Relaxed structures from a DFT study of interstitial C in InAl7N8 (Cm)

They can include metastable forms and reference structures, such as a clean host or a free molecule. Learned potentials proposed many of the starting structures, and made any amorphous part.

A periodic cell (Al56CIn8N64, charge -2), relaxed in r2SCAN:
129
Lattice="-10.1702 -6.3149 -0.003 10.1702 -6.3149 0.003 0.0301 -6.3149 10.9582" pbc="T T T"
N -3.005 -9.473 0.019
Al -0.047 -9.472 0.039
N 1.911 -9.473 0.032
In 5.078 -9.473 0
N -8.064 -6.327 0.015
Al -5.11 -6.307 0.038
N -3.165 -6.303 0.032
N 2.107 -6.304 0.018
Al 5.06 -6.324 0.041
N 7.006 -6.328 0.035
N 2.068 -3.158 0.232
Al 0.095 -3.157 0.324
Al -2.542 -11.054 0.952
Al 2.524 -11.059 0.952
N -0.657 -10.968 0.997
N -0.657 -7.977 0.996
Al -7.577 -7.875 1.006
Al -2.542 -7.891 0.952
Al 2.524 -7.887 0.952
Al 7.635 -7.906 0.966
N -5.702 -7.759 1.039
N 4.409 -7.786 1.02
N 4.468 -4.871 1.042
N -5.761 -4.844 1.017
Al 2.594 -4.756 1.009
Al -2.536 -4.724 0.963
N -0.687 -4.649 1.15
N -0.687 -1.666 1.15
Al 0.003 -14.21 2.832
Al -5.068 -11.071 2.77
N -3.16 -11.07 2.777
Al 5.068 -11.066 2.761
Al -0.017 -11.04 2.751
N 1.904 -11.039 2.763
N -8.252 -7.902 2.805
Al -5.069 -7.875 2.769
N -3.16 -7.876 2.777
Al -0.017 -7.906 2.751
N 1.904 -7.907 2.763
Al 5.068 -7.879 2.761
N 6.977 -7.884 2.776
N -3.194 -4.747 2.772
Al 0.003 -4.736 2.833
N 1.919 -4.729 2.809
N -0.694 -9.473 3.522
N -5.784 -6.315 3.527
N 4.386 -6.316 3.53
N -0.702 -3.158 3.571
Al -2.49 -12.636 3.665
N -0.576 -12.626 3.678
Al 2.5 -12.628 3.662
Al -7.571 -9.473 3.672
N -5.644 -9.473 3.676
Al -2.575 -9.473 3.671
Al 2.574 -9.473 3.653
N 4.499 -9.473 3.659
Al 7.575 -9.473 3.666
Al -2.49 -6.309 3.665
N -0.576 -6.319 3.678
Al 2.5 -6.319 3.662
In 0.013 -15.788 5.521
Al 0.01 -12.657 5.5
N 1.952 -12.65 5.483
In -5.059 -12.619 5.488
N -2.96 -12.634 5.489
N -8.052 -9.473 5.495
Al -5.088 -9.473 5.533
N -3.133 -9.473 5.524
In -0.002 -9.472 5.523
N 2.127 -9.473 5.473
Al 5.078 -9.473 5.507
N 7.025 -9.473 5.51
In -5.059 -6.327 5.487
N -2.96 -6.312 5.489
Al 0.01 -6.288 5.5
N 1.953 -6.295 5.483
Al -2.544 -14.207 6.449
Al 2.539 -14.208 6.44
N -0.622 -11.234 6.423
Al -7.631 -11.052 6.438
Al 2.573 -11.062 6.411
Al 2.574 -7.884 6.411
N -0.622 -7.711 6.423
N -0.661 -14.099 6.505
Al -2.488 -11.06 6.461
Al 7.626 -11.053 6.453
N -5.765 -10.935 6.484
N 4.452 -10.938 6.47
N -5.765 -8.01 6.485
N 4.452 -8.008 6.47
Al -2.489 -7.885 6.461
N -0.661 -4.846 6.505
Al 5.024 -14.202 8.232
N 1.967 -11.168 8.151
N -8.273 -11.056 8.249
Al -5.146 -11.059 8.229
N -3.281 -11.09 8.212
Al 0.015 -11.049 8.217
Al 5.015 -11.009 8.248
N -3.282 -7.856 8.212
Al 0.015 -7.897 8.217
Al 5.015 -7.937 8.248
N 1.967 -7.779 8.151
N -3.21 -14.237 8.25
Al -0.021 -14.181 8.25
N 1.898 -14.205 8.252
Al 10.148 -11.079 8.253
N 6.96 -11.023 8.253
N -0.998 -9.472 8.423
N -0.742 -12.626 8.987
N -5.807 -9.473 9.003
Al -2.665 -9.473 9.043
N 4.274 -9.473 9.004
N -0.742 -6.32 8.987
Al -2.516 -15.788 9.143
N -0.587 -15.788 9.149
Al 2.474 -15.788 9.138
Al -7.582 -12.638 9.125
Al -2.624 -12.627 9.122
Al 2.589 -12.624 9.128
Al 7.546 -12.634 9.125
N -5.672 -12.633 9.162
N 4.499 -12.627 9.165
Al 2.156 -9.473 9.168
C 0.154 -9.474 9.462
In 0.018 -12.535 10.927
N -2.938 -9.473 10.933
In 5.042 -9.473 10.929
In 0.018 -6.409 10.928

A periodic cell (Al28CIn4N32, charge -2), relaxed in r2SCAN:
65
Lattice="-5.0701 6.3149 5.4776 5.0701 6.3149 -5.4776 -5.1002 6.3149 -5.4806" pbc="T T T"
Al -0.052 11.126 -8.216
N -0.812 9.652 -7.477
Al -2.673 9.501 -7.339
Al -2.552 12.66 -7.303
N -0.636 12.661 -7.301
Al -2.654 15.832 -7.301
In -0.049 9.37 -5.553
N -3.19 9.461 -5.506
N 2.075 9.504 -5.456
N -2.984 12.643 -5.465
N -3.154 6.337 -5.431
Al -0.029 6.379 -5.389
In -5.098 12.666 -5.387
N -3.185 15.834 -5.448
N 2.003 6.402 -5.299
Al -2.473 11.019 -4.616
N -0.613 11.159 -4.556
Al -2.587 7.886 -4.521
Al 2.549 7.962 -4.47
N -5.743 8.056 -4.466
N -5.776 10.93 -4.482
Al -2.551 14.246 -4.535
N -5.799 14.416 -4.527
N -5.77 17.301 -4.471
N -0.722 7.828 -4.329
N -3.011 10.813 -2.888
Al -4.94 10.763 -2.839
Al -0.105 11.093 -2.762
N -3.233 14.299 -2.76
Al -5.165 14.423 -2.771
N -3.219 4.751 -2.688
Al -0.067 4.788 -2.696
N 1.839 4.792 -2.704
Al -5.113 7.873 -2.729
N -3.211 7.874 -2.688
Al -0.023 7.901 -2.651
N 1.873 7.915 -2.673
N -5.862 9.38 -2.002
N -0.881 12.647 -2.036
N -0.72 6.337 -1.878
Al -2.547 3.171 -1.818
N -0.637 3.18 -1.823
Al -2.603 6.32 -1.797
Al -2.46 9.42 -1.831
N -0.565 9.497 -1.787
Al -2.921 12.552 -1.836
Al -7.696 12.707 -1.797
C -5.844 13.056 -1.692
N -4.756 12.007 -1.622
In -5.11 9.644 -0.076
In -0.155 12.673 -0.089
Al -0.034 3.17 -0.007
Al -5.11 6.358 0.013
N -3.162 6.354 0.039
N -2.994 9.527 -0.005
Al -0.023 9.542 0.025
N -5.75 7.859 0.942
Al -2.574 4.77 0.986
Al -2.58 7.946 0.963
Al -7.681 11.111 0.964
Al -2.548 11.097 0.978
N -5.819 11.227 1.076
Al -5.191 7.899 2.712
N -3.294 7.946 2.737
N -3.245 4.784 2.776

A periodic cell (Al56CIn8N64, charge -2), relaxed in r2SCAN:
129
Lattice="-10.1702 -6.3149 -0.003 10.1702 -6.3149 0.003 0.0301 -6.3149 10.9582" pbc="T T T"
In -5.067 -9.475 0.004
N -2.958 -9.462 0.017
Al -0.009 -9.485 0.004
N -8.041 -6.33 -0.002
Al -5.096 -6.323 0.041
N -3.141 -6.317 0.035
In 0.015 -6.308 0.033
Al 5.082 -6.308 0.012
N 7.024 -6.301 0.016
N -2.951 -3.156 0
N 1.935 -3.159 0.016
Al 2.546 -11.064 0.948
Al 2.627 -7.942 0.871
N -0.653 -4.568 0.941
Al -2.539 -11.047 0.96
N -0.651 -10.946 0.996
N -0.634 -8.035 0.994
Al -7.621 -7.904 0.951
Al -2.513 -7.889 0.993
Al 7.617 -7.886 0.96
N -5.747 -7.786 1.011
N 4.488 -7.788 0.95
N -5.752 -4.859 1.007
N 4.423 -4.857 0.994
Al 2.543 -4.753 0.961
Al -2.519 -4.731 0.974
N -0.665 -1.671 0.991
Al 0.183 -8.208 2.645
N 2.115 -8.162 2.596
Al -0.016 -14.175 2.734
Al -0.014 -11.103 2.745
Al 5.005 -7.88 2.745
N -3.236 -4.715 2.741
N 1.89 -4.697 2.728
Al -0.042 -4.559 2.711
N -3.226 -11.084 2.753
N 1.902 -11.103 2.754
N -8.271 -7.925 2.752
Al -5.108 -7.896 2.759
N -3.214 -7.892 2.768
N 6.938 -7.858 2.753
Al -5.103 -4.763 2.751
Al 5.015 -4.793 2.761
N -0.754 -9.599 3.472
N -5.807 -6.33 3.517
N 4.268 -6.341 3.504
N -0.771 -3.009 3.485
Al 2.482 -12.666 3.648
Al -2.527 -12.635 3.65
Al 2.647 -9.558 3.647
Al -2.617 -9.486 3.636
Al 7.536 -9.453 3.641
N -0.598 -12.633 3.661
Al -7.6 -9.507 3.651
N -5.679 -9.486 3.665
N 4.542 -9.509 3.688
Al 2.217 -6.433 3.67
Al -2.557 -6.278 3.683
C -0.718 -5.935 3.777
N 0.391 -6.975 3.865
In 0.01 -9.345 5.4
In 5.035 -6.311 5.439
In -0.034 -3.24 5.42
N -2.983 -12.625 5.484
Al -0.025 -12.619 5.507
N 1.934 -12.629 5.5
In 5.03 -12.627 5.499
N -8.07 -9.477 5.483
Al -5.094 -9.466 5.509
N -3.149 -9.462 5.497
N 2.13 -9.46 5.473
Al 5.09 -9.48 5.527
N 7.031 -9.476 5.513
N -3.069 -6.314 5.534
Al 0.033 -6.279 5.56
N 2.061 -6.272 5.665
Al -2.519 -14.205 6.424
Al 2.524 -14.222 6.425
Al 7.653 -11.071 6.44
Al -2.514 -11.041 6.415
Al 2.53 -11.031 6.429
Al -2.546 -7.869 6.435
N -0.637 -14.107 6.473
N -0.629 -11.116 6.457
Al -7.575 -11.024 6.466
N -5.692 -10.918 6.503
N 4.406 -10.921 6.508
N -5.769 -8.023 6.498
N 4.47 -8.016 6.506
Al 2.586 -7.883 6.453
N -0.688 -7.753 6.538
N -0.66 -4.822 6.604
N -3.146 -14.221 8.248
Al 0.001 -14.189 8.22
N 1.919 -14.193 8.24
Al 5.083 -14.226 8.231
Al -0.001 -11.053 8.211
N 1.916 -11.063 8.242
Al -5.05 -11.032 8.23
N -3.138 -11.031 8.243
Al 5.086 -11.027 8.235
Al 0.008 -7.864 8.23
Al 5.113 -7.909 8.238
Al 0.024 -17.368 8.276
N -8.232 -11.06 8.27
N 6.993 -11.024 8.259
N -3.179 -7.909 8.254
N 1.929 -7.884 8.263
N -0.675 -12.621 9.005
N -5.766 -9.477 8.995
N 4.399 -9.465 9.01
N -0.69 -6.309 9.013
Al -2.474 -15.786 9.137
Al 2.518 -15.792 9.119
Al -7.549 -12.631 9.126
N -5.623 -12.628 9.143
Al -2.559 -12.626 9.138
Al 2.599 -12.627 9.121
N 4.52 -12.625 9.128
Al 7.592 -12.622 9.128
Al -2.467 -9.462 9.128
N -0.554 -9.456 9.122
Al 2.509 -9.472 9.135
N -0.559 -15.771 9.152
N 1.968 -15.824 10.935
In -10.118 -12.629 10.939
In -5.016 -9.504 10.941
N 2.16 -12.648 10.95
Al 0.013 -9.442 10.954

A periodic cell (Al28CIn4N32, charge -2), relaxed in r2SCAN:
65
Lattice="-5.0701 6.3149 5.4776 5.0701 6.3149 -5.4776 -5.1002 6.3149 -5.4806" pbc="T T T"
Al -0.054 10.985 -8.221
N -0.711 9.422 -7.423
Al -2.658 15.747 -7.362
Al -2.609 9.426 -7.301
Al -2.521 12.632 -7.306
N -0.593 12.594 -7.312
N -3.401 16.676 -5.798
C -3.258 15.142 -5.632
N -2.931 6.502 -5.487
Al -5.107 9.434 -5.472
In 0.061 9.421 -5.483
N 2.161 9.426 -5.54
N -3.165 9.452 -5.464
N -2.923 12.449 -5.472
Al -0.021 12.542 -5.457
In -5.007 12.716 -5.491
In -5.008 18.784 -5.477
Al 2.576 7.824 -4.603
N -0.645 7.761 -4.466
N -5.722 7.932 -4.528
Al -2.519 7.955 -4.513
N -5.71 10.935 -4.534
Al -2.527 10.951 -4.52
N -0.654 11.081 -4.471
Al -2.466 13.98 -4.456
N -5.876 14.274 -4.428
N -5.844 17.178 -4.44
N 1.914 7.798 -2.865
Al -5.115 7.87 -2.766
Al -5.107 10.999 -2.767
N -3.186 4.701 -2.741
Al -0.005 4.717 -2.715
N 1.89 4.707 -2.699
N -3.198 7.88 -2.726
Al 0.018 7.851 -2.721
N -3.193 10.975 -2.725
Al 0.017 11 -2.723
N -3.181 14.114 -2.666
Al -5.116 14.168 -2.742
N -0.707 6.283 -1.964
N -5.81 9.441 -2.029
Al -2.493 3.102 -1.894
N -0.653 9.425 -1.862
N -0.704 12.553 -1.94
N -0.576 3.106 -1.85
Al -2.596 6.296 -1.839
Al -2.542 9.426 -1.81
Al -7.594 12.547 -1.83
Al -2.592 12.535 -1.807
N -5.669 12.568 -1.826
N -3.16 6.267 -0.028
In -5.238 9.389 -0.025
N -3.074 9.42 0.004
Al -0.013 9.404 0.005
Al -5.105 12.6 0.02
N -3.165 12.559 0.003
Al -2.483 4.71 0.866
Al -7.587 11.248 0.95
Al -2.613 7.844 0.956
Al -2.592 10.985 0.958
N -5.727 11.138 1.016
N -5.65 7.655 1.059
N -3.152 4.738 2.596
Al -5.054 7.8 2.792
N -3.173 7.832 2.785

A periodic cell (Al56CIn8N64, charge -2), relaxed in r2SCAN:
129
Lattice="-10.1702 -6.3149 -0.003 10.1702 -6.3149 0.003 0.0301 -6.3149 10.9582" pbc="T T T"
In -5.069 -9.474 0.013
Al -0.033 -9.471 0.032
N 1.92 -9.473 0.023
In -10.147 -6.312 0.002
N -8.041 -6.318 0.005
Al -5.103 -6.31 0.034
N 2.118 -6.318 0.005
Al 5.064 -6.324 0.038
N 7.014 -6.313 0.015
In -5.072 -3.156 0.001
Al -0.004 -3.16 0.028
N 1.944 -3.159 0.031
Al -2.549 -11.051 0.948
Al 7.65 -7.894 0.904
Al -2.525 -4.745 0.896
Al 2.552 -11.052 0.959
N -0.667 -10.938 1.004
N -0.667 -8.004 1.006
Al -7.611 -7.892 0.961
Al -2.548 -7.889 0.954
Al 2.547 -7.894 0.959
N -5.736 -7.775 1.02
N 4.414 -7.781 1.008
N -5.751 -4.85 1.004
N 4.427 -4.856 1.02
Al 2.552 -4.743 0.962
N -0.641 -4.628 0.989
N -0.638 -1.695 0.991
N 6.994 -7.846 2.618
N -3.179 -4.786 2.617
N -3.186 -11.058 2.744
Al -0.018 -4.712 2.749
Al 5.099 -11.053 2.765
Al -0.03 -11.039 2.751
N 1.882 -11.04 2.754
N -8.26 -7.904 2.759
Al -5.093 -7.86 2.774
N -3.181 -7.864 2.757
Al -0.029 -7.899 2.752
N 1.881 -7.905 2.754
Al 5.1 -7.889 2.761
Al 10.158 -7.908 2.751
Al 5.075 -4.761 2.771
N 1.907 -4.724 2.763
N -0.727 -9.47 3.507
N -5.79 -6.302 3.538
N 4.384 -6.323 3.534
N -0.707 -3.145 3.484
Al -2.523 -12.667 3.649
Al -2.618 -9.465 3.648
Al 2.577 -9.473 3.637
N 4.447 -9.469 3.601
Al 7.53 -9.471 3.616
N -0.586 -12.633 3.65
Al 2.494 -12.621 3.66
Al -7.602 -9.472 3.665
N -5.673 -9.469 3.663
Al -2.51 -6.251 3.668
N -0.576 -6.305 3.663
Al 2.499 -6.325 3.656
N 6.787 -8.554 5.169
C 6.927 -10.091 5.329
Al -0.027 -12.62 5.5
N 1.91 -12.63 5.496
In 5.171 -12.514 5.494
N -2.919 -12.4 5.47
N -8.104 -9.477 5.487
Al -5.107 -9.464 5.514
In 0.017 -9.478 5.451
N 2.106 -9.479 5.472
Al 5.088 -9.491 5.481
In 10.058 -9.512 5.479
N -3.158 -9.446 5.501
N -2.909 -6.455 5.498
In 5.16 -6.403 5.488
Al 0.004 -6.349 5.513
N 1.941 -6.334 5.497
Al 2.552 -14.209 6.414
Al -2.506 -13.979 6.431
Al -7.619 -11.056 6.418
Al 2.513 -11.058 6.444
Al -2.511 -10.951 6.444
Al -2.511 -7.944 6.444
Al 2.541 -7.909 6.439
N -0.641 -14.078 6.494
Al 7.724 -11.232 6.515
N -0.628 -11.145 6.508
N -5.738 -10.957 6.468
N -5.736 -7.972 6.465
N 4.371 -8.027 6.532
N -0.627 -7.813 6.509
N -0.558 -4.926 6.547
N 4.332 -10.939 6.553
N -3.161 -14.215 8.228
Al 0.01 -14.196 8.227
N 1.923 -14.192 8.241
Al 0.004 -11.068 8.246
Al -5.088 -11.035 8.211
N -3.164 -11.022 8.242
Al 5.093 -11.036 8.228
Al -5.086 -7.906 8.211
N -3.161 -7.924 8.246
Al 0.014 -7.888 8.246
Al 5.086 -7.925 8.223
N -8.221 -11.077 8.256
N 1.9 -11.071 8.27
N 7.014 -11.084 8.308
N 1.915 -7.883 8.262
Al 0.045 -4.776 8.265
N -0.7 -12.637 8.994
N -5.773 -9.47 8.993
N 4.405 -9.478 9.027
N -0.686 -6.333 9.018
Al -2.48 -15.798 9.103
N -0.55 -15.794 9.136
Al 2.514 -15.787 9.131
Al -7.544 -12.64 9.132
N -5.632 -12.633 9.141
Al -2.591 -12.631 9.121
Al 2.614 -12.631 9.13
Al -2.479 -9.475 9.126
N -0.559 -9.478 9.146
Al 2.517 -9.479 9.135
Al 7.592 -12.652 9.158
N 4.526 -12.638 9.151
N -2.929 -15.782 10.95
N -3.125 -12.644 10.947
In 0.041 -12.639 10.944
N -2.931 -9.476 10.927

A periodic cell (Al28CIn4N32, charge -1, atomic moments summing to 0.6 μB), relaxed in r2SCAN:
65
Lattice="-5.0701 6.3149 5.4776 5.0701 6.3149 -5.4776 -5.1002 6.3149 -5.4806" pbc="T T T"
Al -0.039 11.073 -8.15
N -0.703 9.504 -7.359
Al -2.616 15.775 -7.346
Al -2.599 9.501 -7.231
Al -2.507 12.656 -7.244
N -0.587 12.671 -7.229
N -3.348 15.017 -5.689
N 2.159 9.505 -5.45
C -3.319 16.423 -5.479
In -5.015 6.239 -5.412
Al -0.003 6.391 -5.393
N 1.92 6.354 -5.429
N -2.923 6.491 -5.409
Al -5.102 9.5 -5.391
N -3.158 9.492 -5.392
In 0.055 9.511 -5.417
N -2.942 12.473 -5.418
In -5.031 12.744 -5.408
Al 2.591 7.903 -4.53
Al -2.485 14 -4.452
N -0.645 7.845 -4.401
N -5.709 8.005 -4.443
Al -2.52 7.991 -4.449
N -5.724 10.992 -4.435
Al -2.518 10.998 -4.45
N -0.64 11.18 -4.395
N -5.821 14.375 -4.383
N -5.875 17.302 -4.353
N 1.924 7.861 -2.773
Al -5.096 7.933 -2.684
Al 0.01 7.919 -2.657
N -3.186 7.951 -2.652
Al -5.099 11.069 -2.683
N -3.186 11.056 -2.656
N -3.17 14.236 -2.679
Al -5.105 14.264 -2.681
N -3.171 4.804 -2.622
Al 0.02 4.805 -2.614
N 1.901 4.774 -2.622
Al 0.008 11.084 -2.648
N -0.703 6.368 -1.874
N -5.801 9.498 -1.929
N -0.697 12.65 -1.888
Al -2.483 3.198 -1.811
N -0.568 3.192 -1.769
Al -2.533 9.504 -1.753
N -0.641 9.502 -1.795
Al -2.586 12.641 -1.765
Al -7.573 12.651 -1.758
N -5.652 12.662 -1.765
Al -2.59 6.383 -1.733
Al -5.087 6.33 0.093
N -3.152 6.358 0.088
In -5.173 9.53 0.059
N -3.032 9.507 0.071
Al -0.095 9.538 0.065
Al -2.494 4.782 0.976
Al -2.574 7.939 1.03
Al -2.609 11.092 1.029
N -5.706 7.794 1.087
Al -7.492 11.32 1.094
N -5.63 11.267 1.117
N -3.147 4.79 2.759
Al -5.066 7.902 2.839
N -3.169 7.908 2.844

A periodic cell (Al56CIn8N64, charge -1, atomic moments summing to 0.6 μB), relaxed in r2SCAN:
129
Lattice="-10.1702 -6.3149 -0.003 10.1702 -6.3149 0.003 0.0301 -6.3149 10.9582" pbc="T T T"
In 0.031 -12.568 0.006
In 5.012 -9.441 0.016
In 0.058 -6.41 0.021
Al -5.117 -6.324 0.022
N -3.187 -6.31 0.019
Al 5.092 -6.271 0.034
N 7.022 -6.297 0.022
N 2.156 -6.158 0.011
N -3.011 -3.153 0.013
Al -0.035 -3.164 0.039
N 1.915 -3.166 0.022
Al -2.54 -4.737 0.943
Al 2.584 -11.282 0.955
Al -2.559 -11.036 0.964
N -0.717 -10.92 1.039
Al -7.619 -7.97 0.963
Al -2.601 -7.88 0.973
Al 7.629 -7.887 0.953
N -5.736 -7.79 1.027
Al 2.659 -7.65 1.031
N -5.733 -4.863 1.016
N 4.444 -4.816 1.033
N -0.66 -4.65 0.995
Al 2.561 -4.667 0.97
N -0.664 -1.678 1.001
N -0.781 -7.991 1.075
N 4.522 -7.705 1.057
Al -0.016 -11.02 2.743
N 1.91 -11.045 2.737
Al -0.017 -7.904 2.749
Al 10.154 -7.909 2.747
Al -0.015 -4.721 2.741
Al -5.089 -11.054 2.771
N -3.184 -11.06 2.782
N -8.265 -7.919 2.766
Al -5.105 -7.874 2.771
N -3.209 -7.872 2.793
N 1.914 -7.863 2.793
Al 5.118 -7.853 2.789
N 7.02 -7.867 2.783
Al -5.086 -4.751 2.756
N -3.175 -4.752 2.764
N 1.91 -4.702 2.773
N -0.699 -9.466 3.541
N -5.806 -6.305 3.522
N 4.38 -6.299 3.54
N -0.702 -3.158 3.52
Al 2.593 -9.461 3.618
Al -2.476 -12.618 3.659
N -0.561 -12.623 3.665
Al 2.476 -12.63 3.655
Al -7.583 -9.467 3.66
N -5.665 -9.466 3.675
Al -2.59 -9.464 3.659
N 4.521 -9.463 3.655
Al 7.585 -9.472 3.656
Al -2.491 -6.314 3.654
N -0.575 -6.307 3.672
Al 2.489 -6.293 3.676
In -5.049 -12.63 5.485
N -2.942 -12.626 5.489
Al -0.008 -12.631 5.518
N 1.942 -12.626 5.493
In -10.15 -9.475 5.479
N -8.037 -9.473 5.473
Al -5.083 -9.469 5.516
N -3.134 -9.472 5.512
In 0.026 -9.473 5.489
N 2.137 -9.48 5.46
Al 5.071 -9.473 5.511
N 7.023 -9.471 5.506
In -5.063 -6.314 5.471
N -2.955 -6.315 5.486
Al -0.012 -6.312 5.516
N 1.94 -6.322 5.495
Al -2.518 -14.207 6.437
Al 2.567 -14.206 6.411
Al -7.597 -11.064 6.389
Al -2.516 -11.051 6.444
Al 2.555 -11.051 6.428
Al 7.644 -11.052 6.437
Al -2.522 -7.89 6.441
Al 2.554 -7.903 6.421
N -0.644 -14.094 6.492
N -0.64 -11.167 6.504
N -5.717 -10.936 6.485
N 4.434 -10.939 6.486
N -5.723 -8.004 6.487
N 4.433 -8.007 6.485
N -0.646 -7.779 6.497
N -0.656 -4.852 6.487
N -8.249 -11.118 8.129
N -3.185 -14.219 8.233
Al 0.011 -14.204 8.249
N 1.925 -14.19 8.182
Al 5.087 -14.227 8.24
N 1.919 -11.078 8.232
Al -5.079 -11.04 8.235
N -3.162 -11.038 8.247
Al 5.077 -11.04 8.23
N 6.985 -11.041 8.236
N -3.165 -7.91 8.246
Al 0.002 -7.877 8.243
N 1.914 -7.898 8.22
Al 5.076 -7.91 8.229
Al 0.011 -4.753 8.234
Al 0.004 -11.082 8.253
Al 2.495 -15.837 9.042
N -0.689 -12.641 9.023
N -5.781 -9.481 8.991
N 4.376 -9.475 8.991
N -0.688 -6.314 9.008
Al -2.506 -15.788 9.112
N -0.626 -15.795 9.083
Al -7.583 -12.641 9.117
N -5.656 -12.632 9.133
Al -2.577 -12.637 9.14
Al 2.601 -12.648 9.146
N 4.529 -12.632 9.147
Al 7.596 -12.623 9.135
Al -2.493 -9.473 9.146
N -0.568 -9.476 9.146
Al 2.486 -9.483 9.128
N 1.758 -16.576 10.676
C 1.784 -15.169 10.898
N -8.01 -12.817 10.943
In 5.116 -9.461 10.937
N -2.958 -15.779 10.953
Al -0.079 -15.755 10.951

A periodic cell (Al28CIn4N32, charge -1, atomic moments summing to 0.5 μB), relaxed in r2SCAN:
65
Lattice="-5.0701 6.3149 5.4776 5.0701 6.3149 -5.4776 -5.1002 6.3149 -5.4806" pbc="T T T"
Al -0.028 11.115 -8.26
N -0.765 9.62 -7.508
Al -2.645 9.507 -7.385
N -0.62 12.657 -7.35
Al -2.539 12.665 -7.35
Al -2.634 15.836 -7.349
In -0.044 9.448 -5.558
N -3.119 6.342 -5.489
N -3.167 9.47 -5.546
N 2.07 9.498 -5.513
In -5.093 12.646 -5.461
N -2.983 12.648 -5.512
N -3.177 15.83 -5.499
Al 0.023 6.406 -5.43
N 1.99 6.379 -5.365
Al -2.564 7.897 -4.571
N -5.789 10.888 -4.62
Al -2.49 11.042 -4.63
N -0.626 11.187 -4.56
Al -2.555 14.248 -4.584
N -5.737 8.043 -4.52
Al 2.555 7.957 -4.529
N -5.797 14.36 -4.511
N -5.76 17.278 -4.508
N -0.685 7.839 -4.411
Al -4.987 10.773 -2.965
N -3.066 10.875 -2.882
N -3.191 4.766 -2.754
Al -0.046 4.794 -2.768
N 1.862 4.792 -2.753
Al -5.098 7.879 -2.781
Al -0.079 11.108 -2.783
N -3.213 14.329 -2.796
Al -5.125 14.388 -2.784
N -3.192 7.897 -2.75
Al -0.008 7.912 -2.712
N 1.892 7.924 -2.731
N -0.856 12.657 -2.062
N -0.707 6.346 -1.957
N -5.831 9.402 -2.04
Al -2.527 3.199 -1.868
N -0.623 3.187 -1.898
Al -2.59 6.336 -1.859
Al -2.464 9.444 -1.88
C -4.985 12.313 -1.948
Al -2.906 12.591 -1.877
N -0.558 9.501 -1.829
Al -7.773 12.748 -1.848
N -6.019 13.236 -1.576
Al -0.017 3.141 -0.09
N -2.977 9.521 -0.053
In -5.092 9.576 -0.103
In -0.135 12.652 -0.113
Al -5.109 6.358 -0.036
N -3.161 6.352 -0.022
Al -0.022 9.509 0
Al -2.561 4.764 0.904
N -5.756 7.843 0.901
Al -2.582 7.938 0.906
Al -7.656 11.108 0.901
Al -2.533 11.084 0.934
N -5.774 11.235 0.966
N -3.19 4.818 2.727
Al -5.195 7.907 2.663
N -3.295 7.954 2.676

A periodic cell (Al28CIn4N32, charge +4), relaxed in HSE06:
65
Lattice="-5.0701 6.3149 5.4776 5.0701 6.3149 -5.4776 -5.1002 6.3149 -5.4806" pbc="T T T"
Al 0.123 11.243 -8.077
N -0.726 9.472 -7.744
Al -2.576 15.786 -7.362
Al -2.83 9.472 -7.289
Al -2.532 12.664 -7.301
N -0.604 12.686 -7.264
N 1.943 6.302 -5.453
In -5.068 6.351 -5.512
In 0.024 9.471 -5.452
N 2.1 9.472 -5.492
In -5.069 12.593 -5.512
N -3.003 12.659 -5.454
N -3.113 15.786 -5.476
Al -0.024 6.285 -5.429
Al -5.125 9.471 -5.42
N -3.159 9.47 -5.447
N -0.669 7.784 -4.534
Al -2.551 7.885 -4.522
Al 2.54 7.884 -4.526
N -5.752 7.968 -4.463
N -5.75 10.974 -4.463
Al -2.549 11.055 -4.523
N -0.668 11.158 -4.533
Al -2.504 14.206 -4.522
N -5.751 14.603 -4.306
N -5.751 16.97 -4.305
C -5.824 15.787 -3.632
Al 0.001 7.873 -2.78
Al 0.002 11.069 -2.779
N -3.128 4.736 -2.697
Al -0.034 4.765 -2.705
N 1.892 4.768 -2.695
Al -5.078 7.938 -2.724
N -3.175 7.911 -2.722
N 1.9 7.882 -2.734
Al -5.078 11.004 -2.723
N -3.175 11.033 -2.723
N -3.128 14.206 -2.697
Al -4.948 14.016 -2.6
N -5.784 9.471 -1.977
N -0.695 6.362 -1.941
N -0.583 9.471 -1.894
N -0.695 12.581 -1.942
Al -2.455 3.156 -1.815
N -0.543 3.157 -1.795
Al -2.563 6.362 -1.819
Al -2.514 9.472 -1.844
Al -7.6 12.594 -1.826
N -5.672 12.572 -1.786
Al -2.562 12.581 -1.817
Al 0.151 9.472 -0.225
Al -5.094 6.342 0.048
N -3.127 6.326 0.023
In -5.105 9.472 -0.027
N -2.975 9.471 0.005
N -8.073 12.599 0.021
Al -2.529 4.745 0.951
N -5.708 7.79 1.03
Al -2.714 7.893 0.959
Al -2.716 11.048 0.959
Al -7.575 11.053 0.955
N -5.709 11.152 1.03
N -3.169 4.746 2.743
Al -5.103 7.863 2.773
N -3.178 7.86 2.782
